Relaxed crystal structures

Mg2BN2Br (R-3m), relaxed in r2SCAN:
{"group": "R-3m", "cell": {"a": 3.468, "c": 24.785}, "sites": [["Br", "3a", 0, 0, 0], ["B", "3b", 0, 0, 0.5], ["N", "6c", 0, 0, 0.446], ["Mg", "6c", 0, 0, 0.2484]]}
